Relaxed structures from a DFT study of the midpoint of the slip by 1/6[11-2] on (111) in a random fcc Cu0.75Au0.25 alloy

They can include metastable forms and reference structures, such as a clean host or a free molecule. Learned potentials proposed many of the starting structures, and made any amorphous part.

The alloy (18 Au and 54 Cu atoms), relaxed in r2SCAN with the slip held at 50% of its length:
72
Lattice="7.943 -4.5859 0 0 9.1718 0 0.6619 0.3822 13.0307" pbc="T T T"
Au 2.628 2.962 1.029
Cu 4.036 5.306 1.034
Cu 6.618 5.337 1.031
Au 1.198 5.362 1.033
Cu 7.853 -1.579 1.099
Cu 5.347 -1.511 1.104
Au 2.637 -1.368 1.104
Cu 1.184 0.784 1.129
Cu 5.358 3.07 1.065
Cu 4.029 0.818 1.191
Cu 6.563 0.798 1.178
Cu 7.886 3.145 1.174
Cu 7.997 -3.049 3.241
Cu 3.963 -0.681 3.248
Cu 6.711 -0.71 3.179
Cu 5.354 1.512 3.221
Au 4.049 3.773 3.229
Au 5.409 6.204 3.241
Cu 2.598 1.453 3.258
Cu 7.852 1.566 3.271
Cu 1.278 3.755 3.267
Cu 6.698 3.839 3.261
Au 2.595 6.134 3.323
Cu 1.256 8.497 3.299
Au 5.337 -0.119 5.337
Cu 8.003 -0.05 5.301
Cu 1.3 2.236 5.31
Cu 6.66 -2.371 5.401
Cu 2.582 -0.007 5.4
Cu 6.577 2.413 5.354
Cu 7.908 4.649 5.421
Au 3.931 2.312 5.477
Cu 2.609 4.568 5.492
Cu 5.333 4.632 5.476
Cu 3.952 6.814 5.508
Au 1.216 6.922 5.534
Au 7.999 -1.63 7.454
Au 6.727 0.92 7.535
Cu 3.998 5.304 7.538
Cu 5.227 -1.674 7.554
Cu 1.293 0.694 7.59
Cu 2.698 3.098 7.631
Cu 5.319 3.159 7.611
Cu 1.42 5.324 7.589
Cu 6.604 5.303 7.555
Cu 2.633 7.632 7.594
Au 3.894 0.724 7.711
Cu 7.952 3.193 7.663
Cu 5.352 5.95 9.629
Au 6.511 -0.863 9.725
Cu 7.988 1.585 9.714
Cu 4.057 3.792 9.711
Cu 6.622 3.812 9.673
Au 2.719 6.177 9.737
Cu 7.92 -3.183 9.76
Cu 3.878 -0.687 9.826
Cu 5.305 1.62 9.758
Au 1.376 3.752 9.819
Cu 1.29 8.461 9.762
Cu 2.621 1.491 9.853
Cu 4.612 2.719 11.888
Au 7.385 2.76 11.943
Cu 3.28 4.855 11.911
Cu 6.006 4.933 11.912
Au 4.66 7.119 11.894
Cu 2.02 7.374 11.943
Cu 7.349 -1.982 12.01
Cu 0.721 0.446 11.98
Cu 3.256 0.485 11.991
Cu 1.925 2.604 12.029
Cu 0.628 4.911 11.988
Au 5.913 0.433 12.051

The alloy (18 Au and 54 Cu atoms), relaxed in r2SCAN with the slip held at 50% of its length:
72
Lattice="7.9421 -4.5854 0 0 9.1708 0 -0.6618 0.3821 13.0303" pbc="T T T"
Cu 3.174 1.186 1.148
Au 7.264 3.491 1.146
Au 4.572 -1.118 1.233
Cu 6.005 1.129 1.154
Cu 0.663 1.165 1.222
Cu 1.956 3.376 1.214
Cu 4.575 3.382 1.181
Au 3.263 5.66 1.205
Cu 5.989 -3.385 1.331
Cu 7.371 -1.26 1.335
Cu 1.933 -1.091 1.283
Cu 0.702 5.712 1.325
Cu 1.909 1.882 3.336
Au 4.527 1.916 3.265
Cu 7.324 -2.785 3.401
Au 6.039 -0.532 3.444
Cu 3.189 -0.407 3.416
Cu 0.691 -0.322 3.423
Au 7.435 1.919 3.4
Cu 0.805 4.123 3.383
Cu 3.305 4.223 3.402
Cu 5.939 4.287 3.379
Cu 2.08 6.515 3.427
Cu 4.623 6.43 3.464
Cu 0.642 2.545 5.43
Cu 3.216 2.696 5.44
Cu 2.082 5.01 5.45
Cu 7.3 -4.164 5.54
Cu 1.903 0.393 5.527
Cu 4.631 5.011 5.505
Cu 3.291 7.234 5.494
Cu 5.955 -2.039 5.634
Au 5.999 2.766 5.561
Cu 0.785 7.323 5.588
Au 4.504 0.324 5.659
Au 7.437 0.281 5.716
Cu 2.005 -1.061 7.639
Cu 0.61 1.118 7.632
Au 1.885 3.372 7.557
Cu 6.01 -3.436 7.731
Cu 7.367 3.505 7.671
Cu 0.695 5.864 7.743
Au 3.315 5.851 7.72
Cu 7.18 -1.266 7.773
Cu 4.675 -1.146 7.781
Cu 3.238 1.102 7.783
Cu 5.923 1.054 7.782
Au 4.677 3.419 7.805
Cu 3.342 -0.42 9.775
Cu 5.926 -0.444 9.845
Au 7.199 1.96 9.848
Cu 7.22 -2.669 9.894
Cu 4.673 -2.61 9.897
Au 0.739 -0.289 9.863
Cu 2.062 1.918 9.913
Cu 4.556 1.921 9.865
Au 0.682 4.138 9.885
Cu 3.334 4.221 9.923
Cu 5.967 4.312 9.896
Cu 2.02 6.527 9.92
Au 4.542 0.426 11.913
Cu 3.231 7.294 11.929
Cu 7.331 -4.137 11.994
Cu 3.232 2.712 12.026
Cu 5.9 2.718 11.979
Cu 2.002 4.953 11.994
Cu 6.021 -1.92 12.076
Cu 1.925 0.392 12.096
Cu 0.713 2.595 12.088
Au 4.643 5.033 12.063
Cu 0.678 7.311 12.127
Au -0.621 4.953 12.215

The alloy (18 Au and 54 Cu atoms), relaxed in r2SCAN with the slip held at 50% of its length:
72
Lattice="7.9421 -4.5854 0 0 9.1708 0 0 -0.7642 13.0249" pbc="T T T"
Au 5.256 -1.498 1.127
Cu 3.811 0.812 1.052
Cu 6.595 0.792 1.066
Cu 2.61 2.982 1.125
Cu 1.404 5.343 1.096
Cu 2.615 -1.471 1.18
Cu 1.308 0.817 1.156
Cu 5.245 2.933 1.177
Cu 0.083 3.005 1.155
Au 7.94 3.089 1.187
Cu 6.658 -3.79 1.255
Au 3.942 5.235 1.311
Au 5.186 0.854 3.216
Cu 2.593 0.703 3.316
Cu 1.456 2.953 3.341
Cu 3.943 3.159 3.344
Au 0.123 5.354 3.257
Au 6.715 -1.741 3.4
Cu 3.888 -1.586 3.413
Cu 0.081 0.624 3.379
Cu 6.582 3.181 3.4
Cu 5.296 5.288 3.531
Cu 2.68 5.378 3.505
Cu 1.383 7.667 3.463
Cu 1.311 1.4 5.408
Cu 3.882 1.559 5.4
Cu 2.74 3.848 5.449
Cu 2.572 -0.756 5.534
Au 6.681 1.609 5.518
Cu 5.285 3.852 5.53
Cu 3.941 6.099 5.525
Cu 0.017 8.454 5.542
Cu 6.618 -3.181 5.638
Au 5.178 -0.811 5.611
Cu 1.422 6.168 5.578
Au 0.157 3.724 5.659
Au 2.563 2.211 7.534
Cu 1.269 -0.021 7.624
Cu 0.082 6.953 7.649
Cu 2.652 6.96 7.642
Cu 7.85 -2.394 7.749
Cu 6.588 -0.095 7.743
Cu 6.669 4.602 7.731
Cu 1.347 4.707 7.714
Au 3.968 4.7 7.727
Cu 5.327 -2.285 7.758
Cu 3.913 -0.056 7.763
Au 5.352 2.265 7.782
Cu 3.993 -1.575 9.771
Cu 6.579 -1.588 9.815
Au 7.849 0.821 9.807
Cu 7.885 -3.81 9.88
Cu 2.731 0.762 9.898
Cu 5.218 0.771 9.851
Au 1.376 2.995 9.852
Cu 4.001 3.066 9.909
Cu 6.634 3.163 9.88
Cu 2.689 5.384 9.926
Cu 5.325 5.413 9.887
Au 1.381 7.746 9.858
Au 5.177 -0.709 11.902
Cu 6.674 -3.078 12.005
Cu 0.029 -0.699 12.05
Cu 3.892 1.58 12.012
Cu 6.595 1.575 12.019
Cu 2.679 3.842 12.031
Au 5.334 3.841 12.024
Cu 3.885 6.128 11.984
Cu 1.373 6.156 12.046
Cu 2.57 -0.739 12.073
Cu 1.353 1.46 12.059
Au 0.036 3.801 12.101

The alloy (18 Au and 54 Cu atoms), relaxed in r2SCAN with the slip held at 50% of its length:
72
Lattice="7.9421 -4.5854 0 0 9.1708 0 0.6618 0.3821 13.0337" pbc="T T T"
Au 7.932 3.137 1.024
Au 5.271 -1.523 1.137
Cu 3.846 0.784 1.114
Cu 6.574 0.793 1.122
Cu 2.619 2.976 1.129
Cu 5.242 2.999 1.081
Cu 1.374 5.297 1.121
Cu 6.675 -3.763 1.182
Cu 1.331 0.798 1.161
Cu 0.079 2.974 1.183
Au 3.91 5.265 1.222
Cu 2.613 7.682 1.157
Au 5.201 1.553 3.241
Cu 1.443 3.746 3.223
Cu 6.58 3.906 3.228
Au 0.169 6.102 3.205
Cu 7.998 -3.144 3.341
Cu 3.872 -0.778 3.327
Cu 2.577 1.489 3.254
Cu 1.373 8.465 3.339
Au 6.697 -0.921 3.396
Cu 3.926 3.803 3.358
Cu 5.281 6.032 3.367
Cu 2.75 6.167 3.372
Cu 4.584 -1.945 5.437
Cu 1.971 2.559 5.39
Cu 3.415 5.006 5.444
Cu 0.699 0.433 5.53
Cu 3.203 0.378 5.488
Cu 4.576 2.698 5.49
Au 7.343 2.779 5.472
Cu 5.983 5.012 5.478
Cu 2.086 7.311 5.511
Au 0.794 4.855 5.597
Cu 7.289 -2.031 5.661
Au 5.803 0.325 5.695
Cu 3.319 -1.071 7.604
Cu 1.931 1.13 7.606
Au 3.208 3.377 7.55
Cu 0.754 8.089 7.623
Cu 7.338 -3.43 7.715
Cu 7.265 1.052 7.736
Cu 0.568 3.356 7.739
Cu 2.001 5.847 7.671
Au 4.64 5.848 7.683
Cu 5.993 -1.15 7.788
Cu 4.542 1.101 7.8
Au 6.02 3.4 7.763
Cu 4.658 -0.428 9.785
Cu 7.235 -0.429 9.826
Au 2.06 -0.28 9.831
Cu 7.306 4.305 9.844
Au 0.578 6.552 9.79
Cu 5.991 -2.616 9.863
Cu 0.604 1.927 9.856
Cu 3.377 1.919 9.918
Cu 5.876 1.912 9.854
Au 2.016 4.149 9.864
Cu 4.653 4.202 9.881
Cu 3.365 6.522 9.893
Au 5.834 0.437 11.932
Cu 4.565 -1.897 11.964
Cu 7.333 -1.92 11.988
Cu 0.701 0.481 11.981
Cu 4.544 2.718 12.021
Cu 7.235 2.704 11.972
Cu 3.331 4.973 12.012
Au 6 4.987 11.973
Cu 2.065 7.279 12.005
Cu 3.236 0.409 12.087
Cu 2.012 2.618 12.075
Au 0.682 4.956 12.13

The alloy (18 Au and 54 Cu atoms), relaxed in r2SCAN with the slip held at 50% of its length:
72
Lattice="7.9421 -4.5854 0 0 9.1708 0 -0.6618 0.3821 13.0069" pbc="T T T"
Au 5.28 -1.523 1.111
Cu 1.343 0.787 1.135
Cu 3.857 0.797 1.106
Cu 6.593 0.798 1.143
Cu 2.616 2.986 1.114
Cu 5.24 3.017 1.08
Au -0.008 7.699 1.074
Cu 6.659 -3.791 1.166
Cu 2.623 -1.481 1.151
Cu 0.093 2.951 1.171
Cu 1.337 5.311 1.194
Au 3.891 5.283 1.197
Cu 2.578 1.497 3.232
Au 5.191 1.565 3.229
Cu 1.449 3.741 3.25
Au 6.702 -0.916 3.342
Cu 3.875 -0.789 3.294
Cu 1.373 -0.716 3.31
Cu 0.038 1.405 3.26
Cu 3.951 3.823 3.327
Cu 6.598 3.89 3.292
Cu 5.309 6.043 3.346
Au 0.138 6.137 3.34
Cu 2.722 6.154 3.341
Cu 1.31 2.157 5.274
Cu 2.745 4.624 5.313
Cu 0.044 0.003 5.404
Cu 2.559 0.009 5.406
Cu 3.798 2.332 5.4
Cu 5.291 4.661 5.388
Cu 4.007 6.845 5.366
Cu 6.675 -2.433 5.527
Cu 1.469 6.924 5.512
Au 5.147 -0.042 5.578
Au 6.615 2.396 5.592
Au 0.142 4.49 5.615
Au 1.968 3.31 7.504
Cu 1.97 -1.036 7.631
Cu 3.342 1.043 7.629
Cu 0.588 1.15 7.554
Au 4.759 3.388 7.634
Au 3.25 5.844 7.632
Cu 5.965 -3.408 7.692
Cu 7.377 3.575 7.705
Cu 0.616 5.89 7.713
Cu 4.634 -1.168 7.79
Cu 7.16 -1.231 7.75
Cu 5.949 1.02 7.786
Cu 7.205 -2.671 9.836
Cu 4.639 -2.626 9.827
Cu 3.332 -0.396 9.752
Cu 5.914 -0.448 9.827
Au 0.732 -0.258 9.849
Cu 2.086 1.908 9.834
Cu 4.562 1.93 9.793
Au 7.199 1.968 9.833
Au 0.712 4.135 9.817
Cu 3.347 4.195 9.807
Cu 5.959 4.295 9.81
Cu 2.033 6.532 9.879
Au 4.523 0.459 11.896
Au 4.658 4.987 11.93
Cu 3.245 7.29 11.925
Cu 7.306 -4.123 11.986
Cu 6.008 -1.932 11.955
Cu 0.689 2.601 12.02
Cu 3.215 2.723 11.969
Cu 5.906 2.714 11.978
Cu 1.999 4.975 11.978
Cu 0.743 7.281 12.013
Cu 1.929 0.415 12.061
Au 7.318 0.355 12.125

The alloy (18 Au and 54 Cu atoms), relaxed in r2SCAN with the slip held at 50% of its length:
72
Lattice="7.9421 -4.5854 0 0 9.1708 0 0 -0.7642 13.0278" pbc="T T T"
Cu 5.239 3.019 1.041
Au 7.924 3.119 1.031
Cu 2.61 -1.496 1.123
Au 5.276 -1.509 1.062
Cu 1.343 0.78 1.133
Cu 3.845 0.784 1.056
Cu 6.57 0.803 1.089
Cu 2.628 2.982 1.129
Cu 6.67 -3.771 1.157
Cu 0.103 2.954 1.156
Cu 1.352 5.296 1.151
Au 3.906 5.286 1.199
Cu 2.572 1.493 3.24
Au 5.181 1.563 3.161
Au 6.708 -0.921 3.299
Cu 3.859 -0.794 3.254
Cu 1.358 -0.715 3.298
Cu 0.05 1.418 3.275
Cu 1.462 3.735 3.26
Cu 3.958 3.837 3.335
Cu 6.603 3.915 3.252
Au 0.153 6.112 3.263
Cu 2.721 6.143 3.336
Cu 5.3 -3.121 3.354
Cu 1.304 2.154 5.331
Cu 3.874 2.312 5.348
Cu 3.957 -2.319 5.367
Cu 0.03 0.041 5.441
Cu 2.561 0.011 5.398
Au 6.659 2.395 5.445
Cu 2.748 4.637 5.352
Cu 5.292 4.626 5.409
Cu 6.619 -2.426 5.503
Au 5.162 -0.055 5.496
Cu 1.433 6.941 5.456
Au 0.166 4.478 5.584
Au 2.542 3.034 7.444
Cu 2.663 -1.418 7.469
Cu 6.661 -3.839 7.615
Cu 7.859 -1.683 7.627
Cu 5.349 -1.506 7.611
Cu 1.298 0.706 7.604
Cu 3.892 0.703 7.645
Cu 6.6 0.669 7.6
Cu 1.362 5.524 7.618
Au 3.978 5.496 7.626
Cu 0.058 7.704 7.567
Au 5.318 2.987 7.73
Cu 3.997 -1.54 9.668
Cu 5.235 0.874 9.73
Cu 7.882 -3.814 9.815
Cu 6.567 -1.578 9.754
Au 7.875 0.785 9.783
Cu 5.319 5.417 9.847
Au 1.4 7.731 9.785
Cu 2.736 0.751 9.871
Au 1.345 2.942 9.866
Cu 3.946 3.075 9.891
Cu 6.674 3.159 9.863
Cu 2.687 5.348 9.914
Au 5.173 -0.685 11.82
Cu 6.683 -3.069 11.938
Cu 6.576 1.562 11.946
Cu 3.902 6.147 11.919
Cu 2.578 -0.752 12.041
Cu 0.047 -0.68 11.97
Cu 3.879 1.575 11.985
Cu 2.654 3.825 12.015
Au 5.334 3.851 11.953
Cu 1.392 6.132 11.995
Cu 1.36 1.453 12.069
Au 0.019 3.799 12.126

The alloy (18 Au and 54 Cu atoms), relaxed in r2SCAN with the slip held at 50% of its length:
72
Lattice="7.9421 -4.5854 0 0 9.1708 0 0.6618 0.3821 13.0264" pbc="T T T"
Cu 3.834 0.78 1.037
Cu 5.236 3.014 1.004
Au 7.924 3.128 1.033
Cu 6.661 -3.768 1.119
Au 5.267 -1.522 1.069
Cu 1.342 0.786 1.115
Cu 6.569 0.804 1.086
Cu 0.097 2.967 1.138
Cu 2.632 2.98 1.12
Cu 2.612 7.681 1.121
Cu 1.373 5.296 1.158
Au 3.919 5.273 1.155
Au 5.176 1.563 3.146
Cu 7.984 -3.165 3.244
Cu 2.569 1.487 3.228
Cu 1.457 3.728 3.247
Cu 6.594 3.916 3.222
Au 6.706 -0.911 3.292
Cu 3.862 -0.792 3.259
Cu 3.953 3.836 3.307
Au 0.167 6.111 3.253
Cu 2.737 6.136 3.314
Cu 5.3 6.055 3.33
Cu 1.363 8.456 3.291
Cu 1.299 2.161 5.305
Cu 3.865 2.309 5.332
Cu 2.735 4.619 5.332
Cu 2.564 0 5.406
Au 6.678 2.391 5.413
Cu 5.294 4.63 5.361
Cu 7.967 4.63 5.393
Cu 3.954 6.856 5.357
Cu 6.616 -2.412 5.488
Au 5.164 -0.053 5.509
Cu 1.451 6.935 5.466
Au 8.099 -0.101 5.581
Cu 1.281 0.73 7.511
Au 2.535 2.989 7.455
Cu 8.046 3.129 7.534
Cu 2.679 7.729 7.539
Cu 7.843 -1.647 7.637
Cu 5.315 -1.511 7.639
Cu 6.584 0.673 7.62
Au 5.319 3.031 7.634
Cu 6.676 5.35 7.559
Cu 1.37 5.48 7.623
Au 3.971 5.467 7.57
Cu 3.903 0.714 7.658
Cu 7.849 -3.082 9.731
Cu 6.564 -0.846 9.683
Cu 4.037 -0.737 9.748
Cu 5.188 1.543 9.701
Au 7.837 1.555 9.68
Cu 6.635 3.878 9.675
Cu 5.312 6.177 9.691
Cu 2.726 1.557 9.815
Au 1.331 3.741 9.79
Cu 4.02 3.871 9.817
Cu 2.751 6.168 9.835
Au 1.411 8.497 9.772
Au 5.834 0.413 11.848
Cu 7.354 -1.895 11.925
Cu 4.528 2.687 11.949
Cu 7.255 2.721 11.948
Au 5.993 4.991 11.868
Cu 4.531 7.244 11.885
Cu 3.212 0.37 11.976
Cu 0.701 0.511 11.982
Cu 3.312 4.944 11.965
Cu 2.06 7.284 12.011
Cu 2.04 2.634 12.072
Au 0.718 5.01 12.123
